Relaxed surfaces of Ag2Te2S (C2/m)

Miller indices refer to the conventional cell with roughly a = 17.6 Å, b = 4.3 Å, c = 7.3 Å, beta = 91.0°. A slab's termination, or an adsorbate's site, needn't be the most stable one. Unless it was free, the lattice is the bulk crystal's, which may come from another functional.

A (001) slab (8 Ag, 4 S and 8 Te atoms), relaxed in r2SCAN:
20
Lattice="4.3003 0 0 2.1501 8.7719 0 0 0 28.2512" pbc="T T F"
S 4.304 6.331 7.283
Ag 2.154 7.379 7.869
Te 4.306 4.681 9.036
Te 4.304 0.971 9.312
Ag 2.155 2.8 9.494
Te 2.155 7.924 11.436
Ag 4.302 5.985 11.755
Te 2.15 4.063 12.085
Ag 4.312 1.242 13.229
S 2.161 2.364 13.821
S 4.289 6.659 14.43
Ag 2.138 7.782 15.022
Te 4.3 4.96 16.166
Ag 2.148 3.038 16.496
Te 4.295 1.099 16.815
Ag 4.295 6.223 18.757
Te 2.146 8.053 18.94
Te 2.144 4.343 19.215
Ag 4.297 1.644 20.382
S 2.146 2.693 20.968

A (001) slab with H added as an adsorbate (16 Ag, 1 H, 8 S and 16 Te atoms), relaxed in r2SCAN with the first 20 atoms held:
41
Lattice="8.6006 0 0 2.1501 8.7719 0 0 0 28.2512" pbc="T T F"
S 4.304 6.331 6.033
S 8.604 6.331 6.033
Ag 2.154 7.379 6.619
Ag 6.454 7.379 6.619
Te 4.306 4.681 7.786
Te 8.606 4.681 7.786
Te 4.304 0.971 8.062
Te 8.604 0.971 8.062
Ag 2.155 2.8 8.244
Ag 6.455 2.8 8.244
Te 2.155 7.924 10.186
Te 6.456 7.924 10.186
Ag 4.302 5.985 10.505
Ag 8.603 5.985 10.505
Te 2.15 4.063 10.835
Te 6.451 4.063 10.835
Ag 4.312 1.242 11.979
Ag 8.613 1.242 11.979
S 2.161 2.364 12.571
S 6.462 2.364 12.571
S 8.665 6.645 13.111
S 4.294 6.557 13.17
Ag 6.457 7.677 13.707
Ag 2.216 7.815 13.752
Te 3.964 4.847 14.849
Te 8.955 4.918 14.762
Ag 6.462 3.258 15.025
Te 4.364 0.959 15.539
Te 8.492 1.02 15.613
Ag 2.166 2.402 16.494
Ag 4.12 6.135 17.394
Ag 8.699 6.087 17.388
Te 6.475 7.795 17.522
Te 6.477 4.311 17.671
Te 2.075 8.041 17.761
Te 2.053 4.364 18.382
Ag 0.616 1.85 19.127
Ag 4.668 1.476 19.232
S 6.844 2.556 19.254
S 2.575 1.069 20.397
H 2.627 2.157 21.185

A (001) slab with H added as an adsorbate (16 Ag, 1 H, 8 S and 16 Te atoms), relaxed in r2SCAN with the first 20 atoms held:
41
Lattice="8.6006 0 0 2.1501 8.7719 0 0 0 28.2512" pbc="T T F"
S 4.304 6.331 6.033
S 8.604 6.331 6.033
Ag 2.154 7.379 6.619
Ag 6.454 7.379 6.619
Te 4.306 4.681 7.786
Te 8.606 4.681 7.786
Te 4.304 0.971 8.062
Te 8.604 0.971 8.062
Ag 2.155 2.8 8.244
Ag 6.455 2.8 8.244
Te 2.155 7.924 10.186
Te 6.456 7.924 10.186
Ag 4.302 5.985 10.505
Ag 8.603 5.985 10.505
Te 2.15 4.063 10.835
Te 6.451 4.063 10.835
Ag 4.312 1.242 11.979
Ag 8.613 1.242 11.979
S 2.161 2.364 12.571
S 6.462 2.364 12.571
S 8.603 6.638 13.169
S 4.337 6.673 13.173
Ag 2.161 7.764 13.75
Ag 6.478 7.803 13.78
Te 4.292 4.983 14.923
Te 8.642 4.957 14.93
Ag 6.479 3.094 15.22
Ag 2.156 2.99 15.308
Te 4.347 1.148 15.529
Te 8.599 1.065 15.565
Ag 4.329 6.234 17.487
Ag 8.619 6.226 17.477
Te 6.488 8.057 17.63
Te 2.159 8.028 17.709
Te 6.477 4.372 18.046
Te 2.174 4.403 18.052
Ag 4.751 1.482 19.16
Ag 8.258 1.512 19.203
S 2.184 2.311 19.499
S 6.481 2.946 20.047
H 2.175 2.933 20.693

A (001) slab (16 Ag, 8 S and 16 Te atoms), relaxed in r2SCAN with the first 20 atoms held:
40
Lattice="8.6006 0 0 2.1501 8.7719 0 0 0 28.2512" pbc="T T F"
S 4.304 6.331 6.033
S 8.604 6.331 6.033
Ag 2.154 7.379 6.619
Ag 6.454 7.379 6.619
Te 4.306 4.681 7.786
Te 8.606 4.681 7.786
Te 4.304 0.971 8.062
Te 8.604 0.971 8.062
Ag 2.155 2.8 8.244
Ag 6.455 2.8 8.244
Te 2.155 7.924 10.186
Te 6.456 7.924 10.186
Ag 4.302 5.985 10.505
Ag 8.603 5.985 10.505
Te 2.15 4.063 10.835
Te 6.451 4.063 10.835
Ag 4.312 1.242 11.979
Ag 8.613 1.242 11.979
S 2.161 2.364 12.571
S 6.462 2.364 12.571
S 8.701 6.669 13.097
S 4.438 6.599 13.158
Ag 2.288 7.734 13.704
Ag 6.56 7.769 13.795
Te 4.165 4.916 14.909
Te 8.66 4.991 14.862
Ag 6.409 3.12 15.162
Te 4.281 1.097 15.525
Te 8.521 1.055 15.504
Ag 2.041 2.851 16.025
Ag 4.202 6.279 17.347
Ag 8.952 6.028 17.474
Te 6.346 8.032 17.65
Te 2.109 8.163 17.72
Te 6.798 4.299 17.838
Te 2.429 4.342 18.346
Ag 1.228 1.801 18.829
S 3.398 0.618 19.489
Ag 5.487 1.757 19.478
S 7.611 2.81 19.562

A (001) slab with S added as an adsorbate (16 Ag, 9 S and 16 Te atoms), relaxed in r2SCAN with the first 20 atoms held:
41
Lattice="8.6006 0 0 2.1501 8.7719 0 0 0 28.2512" pbc="T T F"
S 4.304 6.331 6.033
S 8.604 6.331 6.033
Ag 2.154 7.379 6.619
Ag 6.454 7.379 6.619
Te 4.306 4.681 7.786
Te 8.606 4.681 7.786
Te 4.304 0.971 8.062
Te 8.604 0.971 8.062
Ag 2.155 2.8 8.244
Ag 6.455 2.8 8.244
Te 2.155 7.924 10.186
Te 6.456 7.924 10.186
Ag 4.302 5.985 10.505
Ag 8.603 5.985 10.505
Te 2.15 4.063 10.835
Te 6.451 4.063 10.835
Ag 4.312 1.242 11.979
Ag 8.613 1.242 11.979
S 2.161 2.364 12.571
S 6.462 2.364 12.571
S 8.632 6.716 13.194
S 4.28 6.6 13.299
Ag 2.181 7.817 13.793
Ag 6.436 7.777 13.786
Te 8.56 4.96 14.887
Ag 2.135 3.103 15.123
Te 4.307 4.937 15.072
Ag 6.429 2.973 15.26
Te 8.619 1.169 15.523
Te 4.255 1.127 15.564
Ag 8.638 6.6 17.103
Ag 4.521 6.168 17.569
Te 2.32 8.062 17.599
Te 6.487 8.225 17.768
Te 6.713 4.278 17.908
Te 1.964 4.244 18.569
Ag 8.499 1.42 19.274
Ag 4.253 1.753 19.335
S 6.46 2.7 19.703
S 3.209 5.867 19.733
S 2.016 2.399 20.086

A (001) slab with S added as an adsorbate (16 Ag, 9 S and 16 Te atoms), relaxed in r2SCAN with the first 20 atoms held:
41
Lattice="8.6006 0 0 2.1501 8.7719 0 0 0 28.2512" pbc="T T F"
S 4.304 6.331 6.033
S 8.604 6.331 6.033
Ag 2.154 7.379 6.619
Ag 6.454 7.379 6.619
Te 4.306 4.681 7.786
Te 8.606 4.681 7.786
Te 4.304 0.971 8.062
Te 8.604 0.971 8.062
Ag 2.155 2.8 8.244
Ag 6.455 2.8 8.244
Te 2.155 7.924 10.186
Te 6.456 7.924 10.186
Ag 4.302 5.985 10.505
Ag 8.603 5.985 10.505
Te 2.15 4.063 10.835
Te 6.451 4.063 10.835
Ag 4.312 1.242 11.979
Ag 8.613 1.242 11.979
S 2.161 2.364 12.571
S 6.462 2.364 12.571
S 4.276 6.718 13.313
S 8.661 6.721 13.347
Ag 6.462 7.805 13.802
Ag 2.175 7.949 13.977
Ag 2.198 3.139 15.103
Ag 6.421 3.208 15.067
Te 8.631 4.978 15.064
Te 4.288 5.087 15.13
Te 4.34 1.249 15.483
Te 8.592 1.369 15.678
Ag 8.738 6.737 17.119
Ag 4.293 6.833 17.234
Te 6.542 8.337 17.676
Te 2.159 8.435 17.863
Te 2.36 4.351 18.593
Te 6.288 4.452 18.72
Ag 4.365 1.558 19.506
Ag 8.584 1.843 19.602
S 4.276 5.507 19.596
S 2.214 2.591 20.211
S 6.424 2.675 20.325

A (001) slab with S added as an adsorbate (16 Ag, 9 S and 16 Te atoms), relaxed in r2SCAN with the first 20 atoms held:
41
Lattice="8.6006 0 0 2.1501 8.7719 0 0 0 28.2512" pbc="T T F"
S 4.304 6.331 6.033
S 8.604 6.331 6.033
Ag 2.154 7.379 6.619
Ag 6.454 7.379 6.619
Te 4.306 4.681 7.786
Te 8.606 4.681 7.786
Te 4.304 0.971 8.062
Te 8.604 0.971 8.062
Ag 2.155 2.8 8.244
Ag 6.455 2.8 8.244
Te 2.155 7.924 10.186
Te 6.456 7.924 10.186
Ag 4.302 5.985 10.505
Ag 8.603 5.985 10.505
Te 2.15 4.063 10.835
Te 6.451 4.063 10.835
Ag 4.312 1.242 11.979
Ag 8.613 1.242 11.979
S 2.161 2.364 12.571
S 6.462 2.364 12.571
S 4.228 6.705 13.212
S 8.871 6.902 13.275
Ag 6.518 7.625 13.598
Ag 2.36 8.091 14.235
Te 8.629 4.986 14.764
Te 4.229 4.977 14.966
Ag 2.117 3.083 15.129
Ag 6.418 3.098 15.2
Te 4.278 1.134 15.335
Te 8.583 1.445 15.889
Ag 3.941 7.142 16.685
Ag 8.307 5.95 17.374
Te 6.399 8.127 17.445
Te 6.104 4.301 17.858
Te 1.851 7.366 18.419
Te 1.904 3.913 18.489
Ag 8.61 1.331 18.698
Ag 4.328 1.514 19.194
S 6.513 2.556 19.425
S 2.745 5.676 19.946
S 2.059 2.054 19.973

A (001) slab (16 Ag, 8 S and 16 Te atoms), relaxed in r2SCAN with the first 20 atoms held:
40
Lattice="8.6006 0 0 2.1501 8.7719 0 0 0 28.2512" pbc="T T F"
S 4.304 6.331 6.033
S 8.604 6.331 6.033
Ag 2.154 7.379 6.619
Ag 6.454 7.379 6.619
Te 4.306 4.681 7.786
Te 8.606 4.681 7.786
Te 4.304 0.971 8.062
Te 8.604 0.971 8.062
Ag 2.155 2.8 8.244
Ag 6.455 2.8 8.244
Te 2.155 7.924 10.186
Te 6.456 7.924 10.186
Ag 4.302 5.985 10.505
Ag 8.603 5.985 10.505
Te 2.15 4.063 10.835
Te 6.451 4.063 10.835
Ag 4.312 1.242 11.979
Ag 8.613 1.242 11.979
S 2.161 2.364 12.571
S 6.462 2.364 12.571
S 4.325 6.662 13.15
S 8.629 6.657 13.153
Ag 2.177 7.771 13.746
Ag 6.479 7.765 13.739
Te 4.325 4.958 14.884
Te 8.633 4.951 14.885
Ag 6.481 3.018 15.248
Ag 2.185 3.005 15.251
Te 4.338 1.066 15.543
Te 8.631 1.067 15.552
Ag 4.322 6.222 17.448
Ag 8.628 6.219 17.445
Te 2.173 8.044 17.688
Te 6.473 8.039 17.678
Te 2.183 4.304 17.934
Te 6.478 4.313 17.938
Ag 4.334 1.613 19.131
Ag 8.628 1.622 19.138
S 2.183 2.666 19.7
S 6.479 2.675 19.706

A (001) slab with CO added as an adsorbate (16 Ag, 1 C, 1 O, 8 S and 16 Te atoms), relaxed in r2SCAN with the first 20 atoms held:
42
Lattice="8.6006 0 0 2.1501 8.7719 0 0 0 28.2512" pbc="T T F"
S 4.304 6.331 6.033
S 8.604 6.331 6.033
Ag 2.154 7.379 6.619
Ag 6.454 7.379 6.619
Te 4.306 4.681 7.786
Te 8.606 4.681 7.786
Te 4.304 0.971 8.062
Te 8.604 0.971 8.062
Ag 2.155 2.8 8.244
Ag 6.455 2.8 8.244
Te 2.155 7.924 10.186
Te 6.456 7.924 10.186
Ag 4.302 5.985 10.505
Ag 8.603 5.985 10.505
Te 2.15 4.063 10.835
Te 6.451 4.063 10.835
Ag 4.312 1.242 11.979
Ag 8.613 1.242 11.979
S 2.161 2.364 12.571
S 6.462 2.364 12.571
S 8.626 6.674 13.14
S 4.333 6.652 13.158
Ag 2.182 7.764 13.736
Ag 6.475 7.778 13.756
Te 4.339 4.94 14.883
Te 8.628 4.971 14.872
Ag 2.18 3.02 15.245
Ag 6.494 3.006 15.234
Te 8.643 1.065 15.53
Te 4.334 1.066 15.57
Ag 4.356 6.187 17.445
Ag 8.642 6.244 17.432
Te 2.204 8.04 17.644
Te 6.487 8.046 17.709
Te 2.165 4.293 17.928
Te 6.541 4.272 17.911
Ag 4.355 1.655 19.156
Ag 8.66 1.263 19.633
S 6.55 2.635 19.666
S 2.175 2.658 19.687
C 0.549 0.085 21.42
O 3.463 8.286 22.028

A (001) slab with CO added as an adsorbate (16 Ag, 1 C, 1 O, 8 S and 16 Te atoms), relaxed in r2SCAN with the first 20 atoms held:
42
Lattice="8.6006 0 0 2.1501 8.7719 0 0 0 28.2512" pbc="T T F"
S 4.304 6.331 6.033
S 8.604 6.331 6.033
Ag 2.154 7.379 6.619
Ag 6.454 7.379 6.619
Te 4.306 4.681 7.786
Te 8.606 4.681 7.786
Te 4.304 0.971 8.062
Te 8.604 0.971 8.062
Ag 2.155 2.8 8.244
Ag 6.455 2.8 8.244
Te 2.155 7.924 10.186
Te 6.456 7.924 10.186
Ag 4.302 5.985 10.505
Ag 8.603 5.985 10.505
Te 2.15 4.063 10.835
Te 6.451 4.063 10.835
Ag 4.312 1.242 11.979
Ag 8.613 1.242 11.979
S 2.161 2.364 12.571
S 6.462 2.364 12.571
S 8.532 6.626 13.116
S 4.326 6.607 13.214
Ag 2.123 7.693 13.673
Ag 6.436 7.806 13.795
Te 8.714 4.98 14.906
Te 4.269 4.914 14.966
Ag 6.528 3.153 15.173
Te 8.593 1.043 15.445
Te 4.379 1.142 15.542
Ag 2.162 2.945 15.571
Ag 8.598 6.177 17.541
Te 6.392 7.906 17.539
Ag 4.039 6.019 17.604
Te 2.136 8.165 17.688
Te 6.389 4.4 18.03
Te 1.854 4.196 18.145
Ag 5.567 1.041 18.828
Ag 8.896 1.951 18.928
S 6.706 2.857 19.882
S 2.245 0.993 20.932
C 2.571 2.361 21.62
O 2.812 3.372 22.121

A (001) slab (8 Ag, 4 S and 8 Te atoms), relaxed in r2SCAN+rVV10:
20
Lattice="4.2574 0 0 2.1287 8.7432 0 0 0 28.1825" pbc="T T F"
S 4.255 6.302 7.302
Ag 2.127 7.357 7.924
Te 4.251 4.675 9.073
Te 4.251 0.986 9.306
Ag 2.122 2.797 9.542
Te 2.12 7.887 11.404
Ag 4.249 5.958 11.73
Te 2.122 4.027 12.119
Ag 4.264 1.207 13.198
S 2.133 2.304 13.834
S 4.253 6.642 14.348
Ag 2.122 7.739 14.985
Te 4.264 4.92 16.064
Ag 2.137 2.988 16.453
Te 4.266 1.059 16.778
Ag 4.264 6.149 18.64
Te 2.135 7.96 18.876
Te 2.135 4.271 19.109
Ag 4.259 1.589 20.258
S 2.131 2.644 20.881

A (310) slab (16 Ag, 8 S and 16 Te atoms), relaxed in r2SCAN+rVV10:
40
Lattice="7.1857 0 0 -0.1234 10.8265 0 0 0 26.089" pbc="T T F"
Te 5.034 9.495 6.941
Te 2.493 2.604 7.286
S 0.262 6.335 7.688
Ag 5.037 7.018 8.141
S 6.973 10.478 8.059
Ag 3.294 0.155 8.237
Ag 6.021 1.806 8.34
Te 4.578 4.059 8.405
Te 2.094 7.673 8.406
Ag 0.609 4.028 8.568
Ag 6.076 10.64 10.42
Te 2.451 0.043 10.871
Te 4.778 7.225 10.914
S 0.115 3.97 11.037
Ag 1.983 8 11.212
Ag 4.643 4.331 11.256
S 6.678 8.519 11.697
Te 4.586 1.471 11.908
Ag 0.557 1.683 11.934
Te 1.958 5.232 11.946
Te 4.857 4.646 14.143
Ag 6.259 8.195 14.155
Te 2.23 8.406 14.181
S 0.137 1.359 14.392
Ag 2.173 5.546 14.833
Ag 4.833 1.878 14.877
S 6.701 5.908 15.052
Te 2.037 2.653 15.175
Te 4.365 9.834 15.219
Ag 0.616 10.064 15.669
Ag 6.206 5.849 17.521
Te 4.721 2.204 17.683
Te 2.237 5.818 17.684
Ag 0.794 8.071 17.749
Ag 1.779 2.859 17.948
Ag 3.521 9.722 17.852
S 6.905 10.226 18.03
S 6.554 3.542 18.401
Te 4.322 7.273 18.803
Te 1.782 0.382 19.148

A (20-1) slab (12 Ag, 6 S and 12 Te atoms), relaxed in r2SCAN+rVV10 with the first 14 atoms held:
30
Lattice="4.2574 0 0 2.1287 11.2386 0 0 0 30.9582" pbc="T T F"
Te 4.257 6.857 11.856
Ag 2.129 9.825 12.579
Ag 4.257 1.414 12.79
Te 2.129 4.382 13.512
S 2.129 1.996 13.962
Ag 4.257 5.951 14.643
Te 2.129 10.346 15.251
Te 2.129 7.616 15.707
Ag 2.129 0.772 16.315
S 4.257 4.727 16.996
Te 4.257 2.341 17.446
Ag 2.129 5.31 18.168
Ag 2.129 8.137 18.379
Te 4.257 11.105 19.102
Te 2.129 9.642 7.671
S 2.129 7.259 7.843
Ag 4.257 6.787 9.041
Ag 4.257 10.631 9.159
Te 4.257 3.798 9.444
Te 4.257 1.079 10.063
Ag 2.129 5.106 10.754
S 4.257 9.28 11.461
S 4.257 8.682 19.497
Ag 4.257 1.617 20.204
Te 2.129 5.644 20.895
Te 2.129 2.925 21.514
Ag 4.257 7.331 21.799
Ag 4.257 11.174 21.918
S 2.129 10.703 23.115
Te 2.129 8.32 23.288
